Relaxed structures from a DFT study of the reaction P (adatom) + Sb (top layer) → P (top layer) + Sb (adatom) (incorporation of an adatom) on clean Si(001)-2×1, with its top layer of Sb

They can include metastable forms and reference structures, such as a clean host or a free molecule. Learned potentials proposed many of the starting structures, and made any amorphous part.

A slab (H32PSb16Si96, net moment 1 μB), relaxed in r2SCAN+rVV10 with the first 64 atoms held:
145
Lattice="15.3748 0 0 0 15.3748 0 0 0 25" pbc="T T F"
H 1.922 0.789 6
H 5.766 0.789 6
H 9.609 0.789 6
H 13.453 0.789 6
H 1.922 3.055 6
H 5.766 3.055 6
H 9.609 3.055 6
H 13.453 3.055 6
H 1.922 4.633 6
H 5.766 4.633 6
H 9.609 4.633 6
H 13.453 4.633 6
H 1.922 6.899 6
H 5.766 6.899 6
H 9.609 6.899 6
H 13.453 6.899 6
H 1.922 8.476 6
H 5.766 8.476 6
H 9.609 8.476 6
H 13.453 8.476 6
H 1.922 10.742 6
H 5.766 10.742 6
H 9.609 10.742 6
H 13.453 10.742 6
H 1.922 12.32 6
H 5.766 12.32 6
H 9.609 12.32 6
H 13.453 12.32 6
H 1.922 14.586 6
H 5.766 14.586 6
H 9.609 14.586 6
H 13.453 14.586 6
Si 1.922 1.922 6.968
Si 5.766 1.922 6.968
Si 9.609 1.922 6.968
Si 13.453 1.922 6.968
Si 1.922 5.766 6.968
Si 5.766 5.766 6.968
Si 9.609 5.766 6.968
Si 13.453 5.766 6.968
Si 1.922 9.609 6.968
Si 5.766 9.609 6.968
Si 9.609 9.609 6.968
Si 13.453 9.609 6.968
Si 1.922 13.453 6.968
Si 5.766 13.453 6.968
Si 9.609 13.453 6.968
Si 13.453 13.453 6.968
Si 0 1.922 8.327
Si 3.844 1.922 8.327
Si 7.687 1.922 8.327
Si 11.531 1.922 8.327
Si 0 5.766 8.327
Si 3.844 5.766 8.327
Si 7.687 5.766 8.327
Si 11.531 5.766 8.327
Si 0 9.609 8.327
Si 3.844 9.609 8.327
Si 7.687 9.609 8.327
Si 11.531 9.609 8.327
Si 0 13.453 8.327
Si 3.844 13.453 8.327
Si 7.687 13.453 8.327
Si 11.531 13.453 8.327
Si 3.859 0.004 9.678
Si 7.679 0.004 9.677
Si 3.875 3.846 9.69
Si 7.653 3.842 9.683
Si 11.561 3.843 9.685
Si 15.344 3.845 9.689
Si 3.847 7.682 9.667
Si 7.677 7.683 9.669
Si 11.551 7.691 9.683
Si 15.363 7.691 9.692
Si 3.875 11.529 9.686
Si 7.656 11.532 9.679
Si 11.555 11.531 9.683
Si 15.349 11.529 9.687
Si 11.542 15.372 9.697
Si 15.365 15.371 9.694
Si 1.922 3.843 10.974
Si 9.605 3.832 10.961
Si 5.757 7.64 11.032
Si 1.931 7.714 11.011
Si 9.608 7.717 10.99
Si 1.926 11.529 10.977
Si 9.603 11.543 10.968
Si 1.935 15.342 11.013
Si 9.597 15.349 11.021
Si 5.773 0.044 11.057
Si 13.454 0.016 11.096
Si 13.448 3.85 11.127
Si 5.769 3.85 11.129
Si 13.453 7.676 11.094
Si 5.771 11.525 11.112
Si 13.448 11.527 11.11
Si 1.924 1.916 12.298
Si 9.602 1.924 12.307
Si 1.922 5.768 12.299
Si 9.606 5.764 12.261
Si 9.583 9.657 12.325
Si 5.767 9.517 12.41
Si 1.943 9.65 12.355
Si 1.95 13.404 12.36
Si 9.59 13.409 12.363
Si 5.776 13.519 12.421
Si 5.769 1.925 12.515
Si 13.451 1.923 12.52
Si 5.77 5.785 12.51
Si 13.444 5.781 12.524
Si 13.442 9.582 12.485
Si 13.456 13.474 12.474
Si 3.738 1.91 13.749
Si 3.738 5.777 13.75
Si 11.396 5.777 13.74
Si 7.816 5.88 13.731
Si 7.714 9.506 13.727
Si 0.067 9.596 13.745
Si 3.837 9.605 13.744
Si 11.433 9.596 13.74
Si 3.846 13.436 13.75
Si 0.07 13.463 13.745
Si 11.47 13.468 13.747
Si 0.11 1.919 13.75
Si 11.42 1.927 13.755
Si 7.79 1.954 13.766
Si 0.106 5.77 13.752
Si 7.702 13.416 13.76
P 8.126 7.7 15.06
Sb 11.078 0 15.437
Sb 0.454 3.844 15.431
Sb 3.406 3.843 15.428
Sb 8.129 3.931 15.427
Sb 11.079 3.862 15.431
Sb 0.445 7.693 15.437
Sb 3.392 7.702 15.435
Sb 10.762 7.697 15.378
Sb 7.284 11.447 15.412
Sb 0.441 11.53 15.392
Sb 4.301 11.513 15.421
Sb 11.1 11.532 15.394
Sb 0.452 15.369 15.435
Sb 3.404 15.352 15.429
Sb 8.126 15.363 15.432
Sb 13.459 11.428 16.958

A slab (H32PSb16Si96, net moment 1 μB), relaxed in r2SCAN+rVV10 with the first 64 atoms held:
145
Lattice="15.3748 0 0 0 15.3748 0 0 0 25" pbc="T T F"
H 1.922 0.789 6
H 5.766 0.789 6
H 9.609 0.789 6
H 13.453 0.789 6
H 1.922 3.055 6
H 5.766 3.055 6
H 9.609 3.055 6
H 13.453 3.055 6
H 1.922 4.633 6
H 5.766 4.633 6
H 9.609 4.633 6
H 13.453 4.633 6
H 1.922 6.899 6
H 5.766 6.899 6
H 9.609 6.899 6
H 13.453 6.899 6
H 1.922 8.476 6
H 5.766 8.476 6
H 9.609 8.476 6
H 13.453 8.476 6
H 1.922 10.742 6
H 5.766 10.742 6
H 9.609 10.742 6
H 13.453 10.742 6
H 1.922 12.32 6
H 5.766 12.32 6
H 9.609 12.32 6
H 13.453 12.32 6
H 1.922 14.586 6
H 5.766 14.586 6
H 9.609 14.586 6
H 13.453 14.586 6
Si 1.922 1.922 6.968
Si 5.766 1.922 6.968
Si 9.609 1.922 6.968
Si 13.453 1.922 6.968
Si 1.922 5.766 6.968
Si 5.766 5.766 6.968
Si 9.609 5.766 6.968
Si 13.453 5.766 6.968
Si 1.922 9.609 6.968
Si 5.766 9.609 6.968
Si 9.609 9.609 6.968
Si 13.453 9.609 6.968
Si 1.922 13.453 6.968
Si 5.766 13.453 6.968
Si 9.609 13.453 6.968
Si 13.453 13.453 6.968
Si 0 1.922 8.327
Si 3.844 1.922 8.327
Si 7.687 1.922 8.327
Si 11.531 1.922 8.327
Si 0 5.766 8.327
Si 3.844 5.766 8.327
Si 7.687 5.766 8.327
Si 11.531 5.766 8.327
Si 0 9.609 8.327
Si 3.844 9.609 8.327
Si 7.687 9.609 8.327
Si 11.531 9.609 8.327
Si 0 13.453 8.327
Si 3.844 13.453 8.327
Si 7.687 13.453 8.327
Si 11.531 13.453 8.327
Si 3.873 0 9.689
Si 7.656 0 9.688
Si 11.553 0 9.691
Si 15.343 0 9.688
Si 3.854 3.839 9.671
Si 7.683 3.839 9.672
Si 11.541 3.85 9.698
Si 15.363 3.848 9.696
Si 3.869 7.688 9.672
Si 7.663 7.687 9.677
Si 11.564 7.687 9.677
Si 15.352 7.687 9.683
Si 3.853 11.536 9.672
Si 7.683 11.536 9.673
Si 11.541 11.525 9.698
Si 15.364 11.526 9.695
Si 1.921 0 10.974
Si 9.6 0 10.983
Si 5.769 3.787 11.037
Si 1.936 3.876 11.013
Si 9.595 3.88 11.022
Si 1.927 7.687 10.971
Si 9.617 7.687 10.96
Si 1.936 11.498 11.014
Si 9.595 11.494 11.023
Si 5.769 11.588 11.037
Si 5.766 0 11.126
Si 13.448 0 11.124
Si 13.453 3.832 11.1
Si 5.76 7.687 11.085
Si 13.457 7.687 11.103
Si 13.453 11.544 11.099
Si 1.921 1.927 12.297
Si 9.595 1.931 12.304
Si 1.922 13.448 12.296
Si 9.596 13.443 12.304
Si 5.771 5.688 12.379
Si 1.957 5.817 12.356
Si 9.589 5.831 12.358
Si 9.59 9.543 12.36
Si 1.955 9.557 12.358
Si 5.771 9.687 12.379
Si 5.764 1.926 12.512
Si 13.446 1.925 12.523
Si 13.456 5.75 12.478
Si 13.456 9.626 12.476
Si 5.764 13.448 12.512
Si 13.446 13.45 12.522
Si 3.733 1.936 13.748
Si 0.08 5.758 13.742
Si 3.863 5.775 13.736
Si 11.465 5.768 13.749
Si 7.672 5.879 13.729
Si 7.672 9.495 13.73
Si 0.077 9.617 13.743
Si 3.862 9.599 13.736
Si 11.468 9.607 13.75
Si 0.108 13.45 13.749
Si 3.733 13.438 13.749
Si 0.107 1.926 13.75
Si 11.409 1.929 13.756
Si 7.785 1.963 13.762
Si 7.785 13.412 13.762
Si 11.41 13.445 13.755
P 7.239 7.687 15.05
Sb 0.458 0 15.431
Sb 3.405 0 15.429
Sb 8.118 0 15.433
Sb 11.063 0 15.437
Sb 0.456 3.853 15.434
Sb 3.405 3.872 15.43
Sb 8.11 3.943 15.422
Sb 11.061 3.862 15.434
Sb 0.475 7.688 15.383
Sb 4.578 7.687 15.351
Sb 11.117 7.688 15.418
Sb 8.111 11.431 15.422
Sb 0.456 11.524 15.434
Sb 3.404 11.502 15.43
Sb 11.061 11.513 15.435
Sb 13.499 7.622 16.959

A slab (H32PSb16Si96, net moment 1 μB), relaxed in r2SCAN+rVV10 with the first 64 atoms held:
145
Lattice="15.3748 0 0 0 15.3748 0 0 0 25" pbc="T T F"
H 1.922 0.789 6
H 5.766 0.789 6
H 9.609 0.789 6
H 13.453 0.789 6
H 1.922 3.055 6
H 5.766 3.055 6
H 9.609 3.055 6
H 13.453 3.055 6
H 1.922 4.633 6
H 5.766 4.633 6
H 9.609 4.633 6
H 13.453 4.633 6
H 1.922 6.899 6
H 5.766 6.899 6
H 9.609 6.899 6
H 13.453 6.899 6
H 1.922 8.476 6
H 5.766 8.476 6
H 9.609 8.476 6
H 13.453 8.476 6
H 1.922 10.742 6
H 5.766 10.742 6
H 9.609 10.742 6
H 13.453 10.742 6
H 1.922 12.32 6
H 5.766 12.32 6
H 9.609 12.32 6
H 13.453 12.32 6
H 1.922 14.586 6
H 5.766 14.586 6
H 9.609 14.586 6
H 13.453 14.586 6
Si 1.922 1.922 6.968
Si 5.766 1.922 6.968
Si 9.609 1.922 6.968
Si 13.453 1.922 6.968
Si 1.922 5.766 6.968
Si 5.766 5.766 6.968
Si 9.609 5.766 6.968
Si 13.453 5.766 6.968
Si 1.922 9.609 6.968
Si 5.766 9.609 6.968
Si 9.609 9.609 6.968
Si 13.453 9.609 6.968
Si 1.922 13.453 6.968
Si 5.766 13.453 6.968
Si 9.609 13.453 6.968
Si 13.453 13.453 6.968
Si 0 1.922 8.327
Si 3.844 1.922 8.327
Si 7.687 1.922 8.327
Si 11.531 1.922 8.327
Si 0 5.766 8.327
Si 3.844 5.766 8.327
Si 7.687 5.766 8.327
Si 11.531 5.766 8.327
Si 0 9.609 8.327
Si 3.844 9.609 8.327
Si 7.687 9.609 8.327
Si 11.531 9.609 8.327
Si 0 13.453 8.327
Si 3.844 13.453 8.327
Si 7.687 13.453 8.327
Si 11.531 13.453 8.327
Si 3.86 0.004 9.697
Si 7.675 0.004 9.695
Si 3.871 3.846 9.688
Si 7.66 3.843 9.681
Si 11.561 3.843 9.681
Si 15.345 3.845 9.685
Si 3.85 7.684 9.687
Si 7.673 7.684 9.688
Si 11.548 7.691 9.664
Si 15.367 7.692 9.673
Si 3.876 11.529 9.69
Si 7.656 11.532 9.683
Si 11.563 11.532 9.686
Si 15.343 11.529 9.69
Si 11.536 15.37 9.678
Si 15.365 15.37 9.674
Si 1.912 0.029 11.011
Si 9.615 0.027 11.022
Si 1.92 3.845 10.977
Si 9.61 3.831 10.965
Si 1.911 7.659 11.012
Si 9.627 7.657 10.99
Si 13.454 7.732 11.042
Si 1.922 11.531 10.974
Si 9.608 11.542 10.963
Si 13.452 15.327 11.047
Si 13.45 3.847 11.112
Si 5.771 3.851 11.113
Si 5.757 7.703 11.083
Si 5.771 11.526 11.128
Si 13.449 11.526 11.129
Si 5.772 15.364 11.106
Si 9.627 5.715 12.322
Si 1.921 9.605 12.299
Si 9.614 9.61 12.262
Si 1.92 13.457 12.297
Si 9.606 13.452 12.308
Si 13.454 1.847 12.412
Si 1.902 1.967 12.356
Si 9.63 1.968 12.363
Si 1.9 5.722 12.357
Si 13.443 5.85 12.419
Si 5.775 1.911 12.485
Si 5.77 5.805 12.477
Si 5.773 9.592 12.52
Si 13.447 9.593 12.515
Si 5.77 13.45 12.523
Si 13.452 13.454 12.512
Si 0.008 1.928 13.743
Si 3.778 1.914 13.745
Si 11.527 1.929 13.746
Si 0.003 5.764 13.743
Si 3.776 5.782 13.747
Si 11.497 5.763 13.737
Si 7.777 5.885 13.729
Si 7.825 9.503 13.734
Si 0.105 9.598 13.749
Si 11.404 9.589 13.739
Si 0.107 13.463 13.749
Si 3.735 13.455 13.75
Si 7.763 1.952 13.765
Si 3.737 9.602 13.751
Si 7.796 13.421 13.77
Si 11.424 13.455 13.753
P 8.144 7.686 15.065
Sb 0.448 0.019 15.429
Sb 3.398 0.006 15.434
Sb 8.138 0.008 15.441
Sb 11.087 0.016 15.431
Sb 3.41 3.848 15.39
Sb 14.935 3.846 15.417
Sb 8.122 3.936 15.392
Sb 11.961 3.852 15.419
Sb 0.444 7.67 15.431
Sb 3.388 7.683 15.441
Sb 10.779 7.661 15.374
Sb 8.148 11.447 15.431
Sb 0.439 11.53 15.427
Sb 3.39 11.53 15.431
Sb 11.095 11.513 15.427
Sb 5.768 3.814 16.965

A slab (H32PSb16Si96, net moment 1 μB), relaxed in r2SCAN+rVV10 with the first 64 atoms held:
145
Lattice="15.3748 0 0 0 15.3748 0 0 0 25" pbc="T T F"
H 1.922 0.789 6
H 5.766 0.789 6
H 9.609 0.789 6
H 13.453 0.789 6
H 1.922 3.055 6
H 5.766 3.055 6
H 9.609 3.055 6
H 13.453 3.055 6
H 1.922 4.633 6
H 5.766 4.633 6
H 9.609 4.633 6
H 13.453 4.633 6
H 1.922 6.899 6
H 5.766 6.899 6
H 9.609 6.899 6
H 13.453 6.899 6
H 1.922 8.476 6
H 5.766 8.476 6
H 9.609 8.476 6
H 13.453 8.476 6
H 1.922 10.742 6
H 5.766 10.742 6
H 9.609 10.742 6
H 13.453 10.742 6
H 1.922 12.32 6
H 5.766 12.32 6
H 9.609 12.32 6
H 13.453 12.32 6
H 1.922 14.586 6
H 5.766 14.586 6
H 9.609 14.586 6
H 13.453 14.586 6
Si 1.922 1.922 6.968
Si 5.766 1.922 6.968
Si 9.609 1.922 6.968
Si 13.453 1.922 6.968
Si 1.922 5.766 6.968
Si 5.766 5.766 6.968
Si 9.609 5.766 6.968
Si 13.453 5.766 6.968
Si 1.922 9.609 6.968
Si 5.766 9.609 6.968
Si 9.609 9.609 6.968
Si 13.453 9.609 6.968
Si 1.922 13.453 6.968
Si 5.766 13.453 6.968
Si 9.609 13.453 6.968
Si 13.453 13.453 6.968
Si 0 1.922 8.327
Si 3.844 1.922 8.327
Si 7.687 1.922 8.327
Si 11.531 1.922 8.327
Si 0 5.766 8.327
Si 3.844 5.766 8.327
Si 7.687 5.766 8.327
Si 11.531 5.766 8.327
Si 0 9.609 8.327
Si 3.844 9.609 8.327
Si 7.687 9.609 8.327
Si 11.531 9.609 8.327
Si 0 13.453 8.327
Si 3.844 13.453 8.327
Si 7.687 13.453 8.327
Si 11.531 13.453 8.327
Si 3.874 0 9.688
Si 7.658 0 9.687
Si 11.552 0 9.692
Si 15.341 0 9.686
Si 3.868 3.841 9.677
Si 7.671 3.847 9.691
Si 11.547 3.847 9.693
Si 15.353 3.839 9.675
Si 3.865 7.687 9.675
Si 7.658 7.687 9.681
Si 11.571 7.687 9.677
Si 15.35 7.687 9.681
Si 3.867 11.535 9.676
Si 7.671 11.528 9.691
Si 11.547 11.527 9.693
Si 15.353 11.535 9.675
Si 1.92 0 10.969
Si 9.6 -0.001 10.988
Si 1.923 3.845 10.969
Si 9.607 3.873 11.016
Si 1.922 7.687 10.97
Si 9.62 7.687 10.953
Si 1.922 11.531 10.969
Si 9.607 11.499 11.017
Si 5.769 0.001 11.123
Si 13.447 0 11.122
Si 5.761 3.832 11.094
Si 13.462 3.829 11.092
Si 5.753 7.687 11.096
Si 13.462 7.687 11.109
Si 5.76 11.545 11.092
Si 13.462 11.547 11.091
Si 1.919 1.923 12.289
Si 9.599 1.931 12.311
Si 1.926 5.766 12.292
Si 9.617 5.823 12.34
Si 9.617 9.549 12.344
Si 1.926 9.61 12.291
Si 9.599 13.442 12.311
Si 1.919 13.453 12.289
Si 5.763 1.928 12.517
Si 13.449 1.925 12.516
Si 13.478 5.74 12.478
Si 5.75 5.75 12.471
Si 5.746 9.627 12.467
Si 13.479 9.636 12.476
Si 5.763 13.447 12.516
Si 13.449 13.449 12.516
Si 0.107 1.925 13.744
Si 3.731 1.925 13.743
Si 0.111 5.768 13.74
Si 3.745 5.768 13.737
Si 11.486 5.765 13.74
Si 7.743 5.864 13.736
Si 7.736 9.51 13.733
Si 0.111 9.608 13.739
Si 3.744 9.608 13.736
Si 11.49 9.605 13.742
Si 0.107 13.451 13.744
Si 3.731 13.451 13.743
Si 11.418 1.931 13.757
Si 7.785 1.96 13.769
Si 7.784 13.414 13.768
Si 11.418 13.441 13.757
P 7.409 7.688 15.036
Sb 0.445 0 15.424
Sb 3.397 0 15.423
Sb 8.129 -0.001 15.439
Sb 11.081 -0.001 15.434
Sb 0.447 3.848 15.424
Sb 3.399 3.849 15.423
Sb 8.129 3.937 15.439
Sb 11.071 3.867 15.435
Sb 0.451 7.688 15.423
Sb 3.427 7.688 15.419
Sb 11.839 7.683 15.411
Sb 8.13 11.435 15.439
Sb 0.448 11.527 15.424
Sb 3.4 11.526 15.422
Sb 11.07 11.505 15.435
Sb 9.297 7.787 16.712
